Relaxed point defects in ZnCa4O5 (R-3m)

Each is one defect in a periodic cell, named by the atoms that it adds and removes. Nearby atoms may have rearranged, and its site needn't be the most stable one. Unless it was free, the lattice is the bulk crystal's, which may come from another functional.

Ca in place of one O atom (Ca37O44Zn9, charge -1, atomic moments summing to 0.7 μB), loosely relaxed in r2SCAN:
90
Lattice="-4.9916 -8.6457 0 4.9916 -8.6457 0 -1.6639 0.9606 13.3942" pbc="T T T"
Zn -3.292 -5.816 0.009
Ca -3.335 -9.559 0.377
O 0.063 -7.661 1.094
O 3.263 -7.658 1.093
O 1.663 -4.898 1.114
O -0.014 -13.388 1.156
O 1.655 -10.594 1.193
O -1.682 -4.744 1.165
O -3.331 -7.505 1.309
O -1.708 -10.556 1.48
O 0.018 -1.925 1.458
Ca -0.019 -15.353 2.491
Ca -1.679 -12.482 2.508
Ca 1.656 -12.486 2.531
Ca -0.018 -9.605 2.496
Ca 3.335 -9.605 2.492
Ca -1.648 -6.708 2.491
Ca 1.664 -6.738 2.489
Ca 0 -3.845 2.503
Ca -3.337 -9.628 2.904
O -1.682 -14.413 3.908
O 0.003 -11.531 3.944
O 1.661 -8.63 3.907
O 0.013 -5.769 3.911
O -3.334 -5.749 3.929
O -1.677 -2.883 3.94
O -3.335 -11.557 4.023
O -5.024 -8.605 3.988
O -1.646 -8.607 3.991
Ca -0.007 -13.447 5.279
Ca -1.634 -10.579 5.333
Ca 1.662 -10.558 5.272
Ca 0.007 -7.68 5.288
Ca 3.319 -7.675 5.296
Ca -3.338 -7.636 5.334
Ca -1.672 -4.795 5.281
Ca 1.665 -4.809 5.299
Ca -0.042 -1.928 5.341
O -0.009 -15.356 6.694
O -1.658 -12.487 6.688
O 1.658 -12.48 6.672
O -3.337 -9.597 6.679
O 0.006 -9.606 6.683
O 3.319 -9.599 6.692
O -1.668 -6.711 6.679
O 1.664 -6.722 6.681
O -0.011 -3.838 6.685
Ca 0.005 -11.532 8.038
Ca -1.677 -8.639 8.046
Ca -0.004 -5.762 8.021
Ca -1.659 -14.409 8.065
Ca -3.336 -11.514 8.055
Ca -4.999 -8.635 8.116
Ca 1.671 -8.639 8.05
Ca -3.34 -5.756 8.062
Ca -1.669 -2.87 8.057
O -0.001 -13.45 9.426
O -1.689 -10.555 9.399
O 1.684 -10.556 9.405
O -3.324 -7.678 9.435
O -0.007 -7.679 9.406
O 3.314 -7.676 9.445
O -1.664 -4.806 9.401
O 1.655 -4.805 9.401
O -0.003 -1.907 9.464
Ca -0.001 -9.656 10.732
Ca -0.002 -3.873 10.749
Ca -1.645 -12.46 10.779
Ca -1.649 -6.714 10.759
Ca 1.63 -6.706 10.769
Ca -3.346 -3.813 10.78
Ca -3.291 -9.607 10.933
Ca -1.708 -0.957 10.932
Ca -4.994 -6.696 10.955
O -0.02 -5.758 12.113
O -1.722 -14.17 12.166
O -3.269 -11.641 12.156
O 0.002 -11.56 12.199
O -1.446 -8.83 12.191
O 1.442 -8.812 12.188
O -3.274 -5.513 12.174
O -1.73 -2.988 12.163
Zn -2.845 -7.46 13.062
Zn 2.836 -7.45 13.062
Zn -0.004 -2.493 13.151
Zn -3.264 -13.436 13.318
Zn -0.008 -7.861 13.333
Zn -1.656 -4.837 13.285
Zn -1.525 -10.664 13.351
Zn 1.558 -10.671 13.355

Ca in place of one O atom (Ca37O44Zn9, charge -3, atomic moments summing to 0.4 μB), loosely relaxed in r2SCAN:
90
Lattice="-4.9916 -8.6457 0 4.9916 -8.6457 0 -1.6639 0.9606 13.3942" pbc="T T T"
Zn 0.059 -11.872 0.001
Zn -1.254 -3.48 0.025
Zn -1.63 -14.409 0.055
Zn 0.442 -5.99 0.075
O -0.038 -7.66 1.193
O -3.421 -7.562 1.25
O -0.129 -13.438 1.293
O 1.137 -10.68 1.272
O -1.927 -10.489 1.347
O 1.597 -4.889 1.323
O -1.884 -4.848 1.289
O -0.43 -2.109 1.303
O 3.371 -7.41 1.368
Ca 3.083 -9.542 2.432
Ca -1.808 -12.446 2.5
Ca -3.652 -9.614 2.458
Ca -0.057 -15.278 2.623
Ca 1.534 -12.451 2.559
Ca -0.235 -9.601 2.6
Ca -1.755 -6.693 2.563
Ca 1.628 -6.739 2.584
Ca -0.103 -3.897 2.567
O -3.485 -11.497 3.941
O -5.145 -8.621 3.946
O -1.84 -8.598 3.948
O -1.764 -14.359 4.018
O -0.142 -11.494 3.996
O 1.519 -8.638 3.954
O -0.108 -5.767 3.963
O -3.395 -5.726 4.001
O -1.801 -2.849 3.96
Ca -0.104 -13.404 5.316
Ca -1.809 -10.529 5.289
Ca 1.554 -10.533 5.308
Ca -3.439 -7.658 5.315
Ca -0.12 -7.656 5.32
Ca 3.216 -7.662 5.307
Ca -1.757 -4.768 5.32
Ca 1.556 -4.772 5.3
Ca -0.136 -1.886 5.283
O -0.097 -15.34 6.678
O -1.78 -12.451 6.66
O 1.584 -12.458 6.654
O -3.429 -9.571 6.682
O -0.118 -9.555 6.657
O 3.243 -9.557 6.678
O -1.745 -6.692 6.691
O 1.553 -6.691 6.674
O -0.084 -3.814 6.674
Ca -1.768 -14.373 8.024
Ca -3.414 -11.504 8.041
Ca -0.083 -11.483 8.013
Ca -5.05 -8.599 8.059
Ca -1.732 -8.595 8.092
Ca 1.574 -8.614 8.081
Ca -3.389 -5.705 8.058
Ca -0.079 -5.723 8.107
Ca -1.738 -2.845 8.06
O 1.57 -10.552 9.233
O -0.084 -13.394 9.321
O -1.731 -10.54 9.381
O -3.367 -7.611 9.367
O 3.234 -7.621 9.387
O 1.591 -4.782 9.411
O -1.724 -4.741 9.402
O -0.025 -1.911 9.382
O -0.049 -7.647 9.475
Ca -1.728 -12.461 10.746
Ca -5.091 -6.59 10.687
Ca -3.333 -9.628 10.804
Ca -3.392 -3.693 10.833
Ca -1.482 -0.842 10.795
Ca -0.077 -9.645 10.866
Ca 1.618 -6.665 10.901
Ca -1.709 -6.58 10.869
Ca -0.009 -3.736 10.951
O 1.801 -10.115 11.834
O -1.818 -8.575 12.045
O -3.574 -5.776 12.064
O 0.104 -5.657 12.12
O -1.665 -14.166 12.151
O -0.2 -11.694 12.178
O -3.169 -11.605 12.256
O -1.751 -3.619 12.302
Zn 1.873 -8.604 13.002
Zn -4.901 -10.26 13.174
Zn -1.454 -15.783 13.272
Ca -3.451 -7.668 13.348
Zn -4.877 -4.742 13.265
Zn -0.37 -8.07 13.353

Zn in place of one O atom (Ca36O44Zn10, charge +2), loosely relaxed in r2SCAN:
90
Lattice="-4.9916 -8.6457 0 4.9916 -8.6457 0 -1.6639 0.9606 13.3942" pbc="T T T"
Zn 1.654 -14.352 0
Zn 0.026 -11.557 0.005
Zn 3.281 -11.55 0.004
O -0.002 -13.451 1.113
O 1.661 -10.574 1.108
O -1.74 -10.53 1.101
O -3.336 -7.786 1.103
O -1.674 -4.806 1.112
O 0.08 -1.89 1.099
O 0.047 -7.66 1.169
O 3.274 -7.663 1.166
O 1.66 -4.866 1.166
Ca 0.001 -15.37 2.516
Ca -1.664 -12.487 2.517
Ca 1.659 -12.489 2.514
Ca -0.003 -9.613 2.516
Ca 3.327 -9.613 2.516
Ca -1.673 -6.725 2.516
Ca -0.006 -3.845 2.519
Ca 1.662 -6.726 2.556
Ca -3.328 -9.611 2.67
O -1.653 -14.404 3.892
O -3.329 -11.545 3.913
O -0.007 -11.527 3.878
O 1.662 -8.662 3.891
O -5.005 -8.64 3.909
O -1.653 -8.642 3.911
O -3.333 -5.769 3.878
O -0.013 -5.761 3.895
O -1.664 -2.881 3.877
Ca -0.003 -13.446 5.299
Ca -1.653 -10.575 5.321
Ca 1.659 -10.568 5.297
Ca -3.331 -7.675 5.319
Ca 0.001 -7.689 5.3
Ca 3.325 -7.686 5.304
Ca -1.669 -4.803 5.292
Ca 1.666 -4.806 5.3
Ca -0.012 -1.926 5.319
O 0 -15.369 6.692
O -1.661 -12.488 6.699
O 1.661 -12.487 6.688
O -3.332 -9.604 6.691
O 0.001 -9.611 6.698
O 3.325 -9.608 6.692
O -1.672 -6.724 6.687
O 1.667 -6.728 6.688
O -0.005 -3.838 6.686
Ca -0.002 -5.762 8.034
Ca -1.659 -14.411 8.061
Ca -3.331 -11.523 8.064
Ca 0.002 -11.527 8.08
Ca -4.998 -8.643 8.088
Ca -1.667 -8.647 8.065
Ca 1.667 -8.65 8.064
Ca -3.334 -5.76 8.064
Ca -1.669 -2.877 8.066
O -0.001 -13.457 9.502
O -1.675 -10.562 9.499
O 1.671 -10.563 9.501
O -3.346 -7.694 9.515
O -0.001 -7.688 9.453
O 3.342 -7.693 9.52
O -1.669 -4.799 9.454
O 1.666 -4.8 9.453
O -0.001 -1.9 9.517
Ca -1.666 -12.489 10.849
Ca -1.638 -6.706 10.783
Ca 1.634 -6.707 10.784
Ca -0.003 -3.872 10.785
Ca -3.29 -9.625 10.861
Ca -0.002 -9.602 10.857
Ca -4.992 -6.678 10.857
Ca -3.329 -3.842 10.854
Ca -1.706 -0.981 10.863
O -1.713 -14.393 12.236
O -3.338 -11.576 12.236
O -0.005 -11.525 12.239
O -1.629 -8.611 12.226
O 1.627 -8.611 12.231
O -0.002 -5.762 12.236
O -3.284 -5.747 12.237
O -1.658 -2.931 12.236
Zn -4.99 -8.646 13.314
Zn -2.914 -7.446 13.306
Zn 2.919 -7.444 13.31
Zn -0.004 -2.396 13.313
Zn -0.002 -7.681 13.374
Zn -1.668 -4.8 13.37
Zn 1.654 -4.803 13.364

Zn in place of one O atom (Ca36O44Zn10, charge +4), loosely relaxed in r2SCAN:
90
Lattice="-4.9916 -8.6457 0 4.9916 -8.6457 0 -1.6639 0.9606 13.3942" pbc="T T T"
Zn 1.665 -8.632 0.004
Zn 0.005 -5.767 0.005
Zn 3.319 -5.766 0.003
Zn -3.33 -9.617 0.301
O -1.787 -10.502 1.038
O -3.338 -7.84 1.034
O 0.128 -1.873 1.038
O -0.002 -13.45 1.089
O 1.663 -10.575 1.084
O -1.667 -4.806 1.088
O 0.058 -7.655 1.189
O 3.265 -7.656 1.191
O 1.661 -4.878 1.189
Ca -0.002 -15.362 2.535
Ca -1.659 -12.495 2.537
Ca 1.663 -12.489 2.53
Ca 0.007 -9.61 2.536
Ca 3.319 -9.613 2.535
Ca -1.665 -6.718 2.534
Ca -0.009 -3.852 2.539
Ca 1.662 -6.727 2.59
Ca -3.329 -9.609 2.866
O -1.645 -14.402 3.887
O -3.329 -11.563 3.921
O -0.01 -11.523 3.861
O 1.666 -8.672 3.886
O -5.022 -8.63 3.917
O -1.637 -8.631 3.92
O -3.33 -5.778 3.863
O -0.02 -5.757 3.891
O -1.656 -2.877 3.864
Ca -0.002 -13.447 5.302
Ca -1.635 -10.586 5.349
Ca 1.66 -10.569 5.303
Ca -3.334 -7.658 5.35
Ca 0.007 -7.688 5.312
Ca 3.324 -7.686 5.321
Ca -1.669 -4.803 5.297
Ca 1.668 -4.811 5.312
Ca -0.029 -1.932 5.352
O 0 -15.365 6.705
O -1.659 -12.489 6.703
O 1.661 -12.488 6.687
O -3.329 -9.606 6.691
O 0.002 -9.611 6.703
O 3.323 -9.61 6.706
O -1.671 -6.724 6.693
O 1.668 -6.729 6.694
O -0.005 -3.838 6.693
Ca -0.004 -5.762 8.029
Ca -1.664 -14.406 8.05
Ca -3.329 -11.529 8.056
Ca 0.005 -11.529 8.071
Ca -4.994 -8.644 8.085
Ca -1.662 -8.643 8.057
Ca 1.661 -8.648 8.052
Ca -3.326 -5.754 8.056
Ca -1.671 -2.888 8.056
O 0 -13.443 9.503
O -1.661 -10.565 9.502
O 1.661 -10.569 9.506
O -3.357 -7.699 9.55
O 0 -7.688 9.465
O 3.355 -7.7 9.549
O -1.672 -4.798 9.469
O 1.668 -4.799 9.463
O -0.002 -1.887 9.55
Ca -1.678 -12.491 10.841
Ca -3.24 -9.656 10.796
Ca 0 -9.587 10.849
Ca -1.632 -6.705 10.774
Ca 1.632 -6.703 10.773
Ca -4.993 -6.618 10.795
Ca -0.001 -3.88 10.773
Ca -3.32 -3.848 10.849
Ca -1.753 -1.009 10.797
O -1.679 -14.412 12.242
O -3.357 -11.532 12.247
O -0.004 -11.52 12.227
O -1.675 -8.614 12.243
O 1.68 -8.613 12.246
O -3.314 -5.775 12.245
O -1.647 -2.889 12.24
O 0 -5.761 12.273
Zn -2.86 -7.402 13.305
Zn 2.86 -7.391 13.304
Zn -0.012 -2.475 13.307
Zn -0.003 -13.335 13.377
Zn -1.586 -10.612 13.376
Zn 1.583 -10.612 13.375

Zn in place of one O atom (Ca36O44Zn10, charge -2), relaxed in r2SCAN:
90
Lattice="-4.9916 -8.6457 0 4.9916 -8.6457 0 -1.6639 0.9606 13.3942" pbc="T T T"
Zn -0.014 -11.515 0.071
Zn 3.321 -11.517 0.071
Zn -3.334 -5.754 0.072
O 0.017 -7.661 1.127
O 3.306 -7.663 1.127
O 1.655 -4.835 1.127
O -0.009 -13.45 1.202
O 1.662 -10.561 1.208
O -1.67 -4.805 1.204
O -1.453 -10.687 1.361
O -3.332 -7.439 1.354
O -0.211 -2.052 1.355
Ca -3.329 -9.606 2.352
Ca -0.017 -15.353 2.542
Ca -1.666 -12.506 2.537
Ca 1.659 -12.483 2.525
Ca 0.018 -9.592 2.535
Ca 3.313 -9.594 2.532
Ca -1.653 -6.709 2.542
Ca 1.663 -6.723 2.473
Ca -0.007 -3.864 2.543
O -1.686 -14.423 3.948
O -3.33 -11.534 3.929
O -4.996 -8.642 3.927
O -1.661 -8.642 3.928
O 1.667 -8.619 3.946
O 0.02 -5.778 3.949
O 0.02 -11.54 3.979
O -3.331 -5.737 3.978
O -1.687 -2.893 3.977
Ca 0.001 -13.45 5.316
Ca -1.675 -10.56 5.272
Ca 1.667 -10.566 5.314
Ca -3.331 -7.695 5.28
Ca 0.003 -7.684 5.306
Ca 3.329 -7.685 5.313
Ca -1.668 -4.801 5.316
Ca 1.665 -4.806 5.307
Ca 0.007 -1.913 5.279
O -1.671 -12.488 6.695
O -3.332 -9.604 6.695
O -0.003 -9.601 6.694
O -4.991 -6.735 6.705
O -1.666 -6.732 6.696
O 1.667 -6.728 6.705
O -3.324 -3.845 6.712
O 0.004 -3.838 6.696
O -1.655 -0.956 6.705
Ca -0.003 -11.527 8.048
Ca -1.661 -14.419 8.092
Ca -3.333 -11.52 8.085
Ca -4.989 -8.648 8.135
Ca -1.674 -8.647 8.085
Ca 1.673 -8.646 8.092
Ca -3.329 -5.777 8.09
Ca 0 -5.766 8.08
Ca -1.655 -2.876 8.09
O 0 -13.448 9.427
O -1.661 -10.57 9.428
O 1.661 -10.57 9.429
O 0 -7.683 9.434
O -1.657 -4.81 9.435
O 1.66 -4.809 9.433
O -3.332 -7.691 9.489
O 3.334 -7.69 9.489
O 0.001 -1.916 9.487
Ca -1.629 -12.471 10.838
Ca -0.001 -9.654 10.835
Ca -3.362 -3.827 10.836
Ca -3.254 -9.657 10.943
Ca -1.653 -6.726 10.864
Ca 1.653 -6.725 10.864
Ca -4.992 -6.64 10.941
Ca 0.002 -3.858 10.859
Ca -1.742 -1.007 10.944
O -1.724 -14.236 12.184
O -3.205 -11.665 12.181
O -1.485 -8.685 12.193
O 1.482 -8.685 12.192
O 0.001 -5.764 12.185
O -3.271 -5.595 12.184
O -1.784 -3.026 12.182
O 0.002 -11.533 12.255
Zn -4.991 -8.656 12.823
Zn -3.264 -13.4 13.336
Zn 0.001 -7.768 13.333
Zn -3.051 -7.499 13.255
Zn 3.058 -7.487 13.257
Zn -1.745 -4.761 13.341
Zn -0.027 -2.264 13.253

Zn in place of one O atom (Ca36O44Zn10, charge -4), loosely relaxed in r2SCAN:
90
Lattice="-4.9916 -8.6457 0 4.9916 -8.6457 0 -1.6639 0.9606 13.3942" pbc="T T T"
Zn 1.654 -14.396 0.07
Zn -0.075 -11.516 0.064
Zn 3.321 -11.509 0.065
O 0.03 -7.647 1.141
O 3.297 -7.645 1.141
O 1.65 -4.853 1.138
O -0.028 -13.45 1.207
O 1.661 -10.535 1.214
O -1.659 -4.811 1.209
O -1.334 -10.755 1.436
O -3.336 -7.278 1.402
O -0.345 -2.132 1.404
Ca -3.327 -9.609 2.095
Ca 1.656 -12.475 2.503
Ca 0.031 -9.575 2.55
Ca 3.306 -9.579 2.545
Ca 1.664 -6.726 2.477
Ca -0.034 -15.342 2.561
Ca -1.676 -12.526 2.554
Ca -1.641 -6.701 2.556
Ca -0.01 -3.882 2.561
O -3.336 -11.562 3.935
O -5.019 -8.627 3.936
O -1.641 -8.623 3.932
O -1.692 -14.428 3.975
O 0.035 -11.549 4.005
O 1.672 -8.612 3.97
O 0.024 -5.781 3.964
O -3.33 -5.722 4.004
O -1.696 -2.898 4.002
Ca -1.686 -10.554 5.234
Ca 0.006 -13.45 5.32
Ca 1.67 -10.57 5.316
Ca -3.333 -7.705 5.259
Ca 0.003 -7.68 5.311
Ca 3.333 -7.688 5.332
Ca -1.668 -4.801 5.319
Ca 1.659 -4.81 5.314
Ca 0.015 -1.904 5.258
O -1.673 -12.487 6.668
O -3.33 -9.606 6.675
O -0.005 -9.599 6.664
O -4.988 -6.736 6.699
O -1.655 -6.726 6.678
O 1.657 -6.722 6.697
O -3.321 -3.845 6.696
O 0.003 -3.849 6.68
O -1.653 -0.96 6.701
Ca -0.006 -11.527 8.021
Ca -1.665 -14.416 8.084
Ca -3.333 -11.528 8.065
Ca -1.67 -8.647 8.066
Ca 1.666 -8.646 8.084
Ca -3.322 -5.779 8.078
Ca 0.001 -5.768 8.102
Ca -1.65 -2.885 8.077
Ca -4.987 -8.65 8.182
O 0.003 -13.425 9.378
O -1.646 -10.581 9.376
O 1.643 -10.583 9.38
O -3.266 -7.656 9.402
O -0.002 -7.696 9.43
O 3.27 -7.653 9.405
O -1.659 -4.811 9.429
O 1.667 -4.807 9.427
O 0.005 -1.999 9.405
Ca -1.622 -12.472 10.825
Ca -0.005 -9.668 10.823
Ca -3.359 -3.829 10.823
Ca -3.257 -9.665 10.911
Ca -1.667 -6.744 10.881
Ca 1.671 -6.744 10.883
Ca -4.991 -6.635 10.912
Ca 0.008 -3.845 10.88
Ca -1.744 -1.015 10.916
O -1.731 -14.23 12.17
O -3.193 -11.67 12.167
O 0.008 -11.545 12.248
O -1.485 -8.701 12.177
O 1.475 -8.702 12.172
O 0.005 -5.773 12.168
O -3.259 -5.593 12.167
O -1.78 -3.037 12.166
Zn -4.99 -8.651 12.626
Zn -3.27 -13.402 13.337
Zn 0.001 -7.805 13.332
Zn -3.132 -7.513 13.321
Zn 3.139 -7.504 13.323
Zn -1.752 -4.759 13.345
Zn -0.068 -2.179 13.326

Zn in place of one O atom (Ca36O44Zn10, charge +3, atomic moments summing to 0.6 μB), loosely relaxed in r2SCAN:
90
Lattice="-4.9916 -8.6457 0 4.9916 -8.6457 0 -1.6639 0.9606 13.3942" pbc="T T T"
Zn -3.331 -9.612 0.097
O 0.001 -13.45 1.098
O 1.661 -10.579 1.093
O -1.784 -10.504 1.061
O -3.338 -7.835 1.066
O -1.675 -4.802 1.098
O 0.124 -1.868 1.063
O 0.054 -7.657 1.179
O 3.266 -7.656 1.179
O 1.661 -4.876 1.178
Ca 0.001 -15.366 2.522
Ca -1.66 -12.487 2.522
Ca 1.658 -12.488 2.524
Ca -0.002 -9.615 2.521
Ca 3.324 -9.615 2.522
Ca -1.674 -6.724 2.519
Ca -0.008 -3.844 2.523
Ca 1.661 -6.727 2.575
Ca -3.329 -9.61 2.758
O -1.651 -14.401 3.886
O -3.33 -11.554 3.914
O -0.013 -11.523 3.87
O 1.661 -8.668 3.885
O -5.014 -8.636 3.907
O -1.646 -8.635 3.913
O -3.33 -5.775 3.866
O -0.02 -5.758 3.886
O -1.658 -2.879 3.867
Ca 0 -13.45 5.294
Ca -1.65 -10.578 5.33
Ca 1.663 -10.57 5.294
Ca -3.336 -7.669 5.33
Ca 0.002 -7.686 5.302
Ca 3.327 -7.689 5.307
Ca -1.67 -4.803 5.29
Ca 1.663 -4.809 5.302
Ca -0.021 -1.926 5.331
O -0.003 -15.366 6.695
O -1.659 -12.489 6.696
O 1.658 -12.487 6.685
O -3.331 -9.606 6.689
O 0.002 -9.613 6.696
O 3.321 -9.609 6.696
O -1.672 -6.724 6.685
O 1.669 -6.729 6.685
O -0.006 -3.838 6.685
Ca -0.003 -5.763 8.026
Ca -1.663 -14.41 8.052
Ca -3.331 -11.524 8.055
Ca 0.002 -11.528 8.074
Ca -4.995 -8.645 8.081
Ca -1.667 -8.646 8.055
Ca 1.664 -8.648 8.054
Ca -3.331 -5.76 8.054
Ca -1.67 -2.882 8.056
O 0 -13.455 9.501
O -1.671 -10.562 9.499
O 1.669 -10.566 9.503
O -3.351 -7.696 9.528
O -0.002 -7.689 9.454
O 3.348 -7.697 9.53
O -1.672 -4.799 9.456
O 1.667 -4.798 9.453
O -0.003 -1.895 9.529
Ca -1.672 -12.49 10.84
Ca -3.27 -9.639 10.825
Ca -0.001 -9.594 10.849
Ca -4.993 -6.656 10.826
Ca -1.635 -6.707 10.775
Ca 1.632 -6.705 10.773
Ca -0.002 -3.878 10.774
Ca -3.323 -3.847 10.848
Ca -1.725 -0.993 10.83
O -1.696 -14.403 12.238
O -3.347 -11.555 12.238
O -0.002 -11.523 12.23
O -1.652 -8.615 12.233
O 1.653 -8.609 12.237
O -3.297 -5.766 12.241
O -1.649 -2.912 12.238
O -0.002 -5.761 12.251
Zn -2.885 -7.43 13.31
Zn 2.887 -7.416 13.312
Zn -0.004 -2.44 13.312
Zn -0.006 -13.359 13.379
Zn -1.609 -10.608 13.382
Zn 1.598 -10.601 13.382
Zn -0.001 -7.674 13.385
Zn -1.662 -4.806 13.385
Zn 1.651 -4.806 13.378

Zn in place of one O atom (Ca36O44Zn10, charge +1, atomic moments summing to 0.7 μB), loosely relaxed in r2SCAN:
90
Lattice="-4.9916 -8.6457 0 4.9916 -8.6457 0 -1.6639 0.9606 13.3942" pbc="T T T"
Zn 1.653 -14.345 0.032
Zn -0.004 -11.587 0.05
Zn 1.659 -3.153 0.074
Zn -1.659 -2.937 0.058
O -0.007 -13.484 1.14
O 1.65 -10.621 1.135
O 1.656 -4.877 1.144
O -1.677 -4.846 1.139
O -1.725 -10.723 1.181
O -3.347 -7.703 1.165
O 0.06 -7.704 1.155
O 3.261 -7.708 1.154
O 0.005 -2.084 1.195
Ca -0.009 -15.411 2.506
Ca 1.656 -12.522 2.528
Ca -0.027 -9.658 2.496
Ca 3.329 -9.66 2.506
Ca -1.672 -6.77 2.5
Ca 1.656 -6.764 2.535
Ca -1.667 -12.557 2.559
Ca -3.348 -9.668 2.582
Ca -0.017 -3.918 2.564
O -1.667 -14.455 3.918
O -3.335 -11.571 3.933
O -0.007 -11.558 3.909
O -5.007 -8.678 3.906
O -1.672 -8.683 3.9
O 1.654 -8.689 3.893
O -3.337 -5.794 3.895
O -0.011 -5.814 3.922
O -1.677 -2.914 3.911
Ca -0.003 -13.473 5.306
Ca -1.667 -10.588 5.312
Ca 1.659 -10.582 5.299
Ca -3.335 -7.699 5.299
Ca -0.006 -7.719 5.293
Ca 3.32 -7.71 5.303
Ca -1.678 -4.825 5.299
Ca 1.663 -4.828 5.309
Ca -0.012 -1.942 5.314
O -1.665 -12.492 6.701
O 1.658 -12.49 6.697
O -3.337 -9.607 6.692
O -0.004 -9.619 6.698
O -4.994 -6.733 6.696
O -1.672 -6.734 6.687
O 1.662 -6.735 6.691
O -0.005 -3.846 6.69
O -1.662 -0.966 6.697
Ca -0.003 -5.753 8.042
Ca -1.663 -14.403 8.06
Ca -3.336 -11.51 8.074
Ca -0.001 -11.522 8.074
Ca -4.993 -8.636 8.095
Ca -1.671 -8.644 8.062
Ca 1.669 -8.646 8.061
Ca -3.33 -5.753 8.059
Ca -1.66 -2.867 8.072
O 0.004 -7.678 9.427
O -1.66 -4.771 9.447
O 1.662 -4.775 9.448
O 0.001 -13.428 9.486
O -1.68 -10.548 9.483
O 1.684 -10.548 9.482
O -3.34 -7.66 9.499
O 3.346 -7.662 9.503
O 0.002 -1.862 9.528
Ca 0.006 -9.621 10.844
Ca -1.612 -6.676 10.764
Ca 1.626 -6.681 10.774
Ca -4.985 -6.627 10.85
Ca 0.004 -3.809 10.828
Ca -1.667 -12.453 10.857
Ca -3.269 -9.575 10.89
Ca -3.32 -3.801 10.859
Ca -1.714 -0.933 10.892
O -1.748 -14.32 12.212
O -3.341 -11.507 12.24
O -1.528 -8.601 12.179
O 1.553 -8.604 12.19
O -3.221 -5.658 12.2
O 0.009 -5.718 12.21
O -1.638 -2.862 12.238
O 0.001 -11.536 12.251
Zn -4.961 -8.302 13.151
Zn 2.858 -7.453 13.228
Zn -2.822 -7.431 13.191
Zn 1.632 -4.75 13.332
Zn -1.631 -4.743 13.334
Zn 0.009 -7.717 13.351

Zn in place of one O atom (Ca36O44Zn10, charge -1, atomic moments summing to 0.7 μB), relaxed in r2SCAN:
90
Lattice="-4.9916 -8.6457 0 4.9916 -8.6457 0 -1.6639 0.9606 13.3942" pbc="T T T"
Zn 3.295 -11.553 0.081
Zn -0.002 -11.537 0.079
Zn -3.335 -5.765 0.074
O 0.05 -7.702 1.137
O 3.273 -7.714 1.136
O 1.653 -4.847 1.136
O -0.003 -13.482 1.185
O 1.652 -10.611 1.192
O -1.683 -4.842 1.186
O -1.527 -10.736 1.312
O -3.341 -7.562 1.288
O -0.173 -2.103 1.308
Ca -3.339 -9.652 2.428
Ca -0.016 -15.403 2.515
Ca 1.654 -12.52 2.536
Ca -0.001 -9.641 2.527
Ca 3.311 -9.646 2.534
Ca -1.663 -6.76 2.511
Ca 1.661 -6.753 2.5
Ca -1.661 -12.546 2.555
Ca -0.021 -3.904 2.559
O -1.681 -14.45 3.939
O -3.335 -11.561 3.931
O -4.999 -8.673 3.917
O -1.668 -8.673 3.917
O 1.66 -8.655 3.932
O -3.334 -5.776 3.947
O 0.008 -5.807 3.939
O 0.011 -11.56 3.966
O -1.687 -2.916 3.965
Ca 0.001 -13.47 5.313
Ca -1.676 -10.578 5.286
Ca 1.664 -10.581 5.313
Ca -3.334 -7.707 5.282
Ca -0.003 -7.703 5.301
Ca 3.33 -7.703 5.308
Ca -1.673 -4.821 5.312
Ca 1.662 -4.821 5.312
Ca 0.001 -1.931 5.292
O -1.668 -12.491 6.699
O -3.334 -9.607 6.698
O -0.004 -9.607 6.696
O -4.992 -6.733 6.706
O -1.67 -6.733 6.693
O 1.669 -6.731 6.699
O -3.327 -3.847 6.711
O 0.001 -3.84 6.697
O -1.656 -0.96 6.705
Ca -1.662 -14.404 8.087
Ca -3.332 -11.51 8.086
Ca -0.001 -11.518 8.06
Ca -4.988 -8.635 8.124
Ca -1.672 -8.637 8.077
Ca 1.673 -8.637 8.083
Ca -3.327 -5.76 8.085
Ca 0.002 -5.756 8.065
Ca -1.655 -2.865 8.088
O -1.667 -10.549 9.449
O 1.673 -10.548 9.448
O 0.004 -7.667 9.428
O -1.652 -4.781 9.44
O 1.661 -4.781 9.442
O 0.002 -13.413 9.454
O -3.331 -7.664 9.491
O 3.341 -7.666 9.494
O 0.004 -1.878 9.516
Ca 0.004 -9.627 10.831
Ca -1.63 -6.683 10.825
Ca 1.646 -6.686 10.831
Ca -1.649 -12.44 10.862
Ca -3.251 -9.597 10.926
Ca -4.984 -6.595 10.897
Ca -3.336 -3.792 10.856
Ca 0.006 -3.82 10.851
Ca -1.731 -0.955 10.928
O -1.746 -14.242 12.198
O -3.279 -11.567 12.215
O -1.472 -8.625 12.181
O 1.49 -8.632 12.182
O 0.012 -5.713 12.202
O -3.226 -5.583 12.19
O -1.703 -2.927 12.209
O 0.004 -11.512 12.258
Zn -4.971 -8.45 12.903
Zn 2.933 -7.553 13.242
Zn -2.918 -7.517 13.216
Zn -3.3 -13.394 13.329
Zn 0.007 -7.731 13.349
Zn -1.687 -4.748 13.33
Zn -0.027 -2.194 13.367
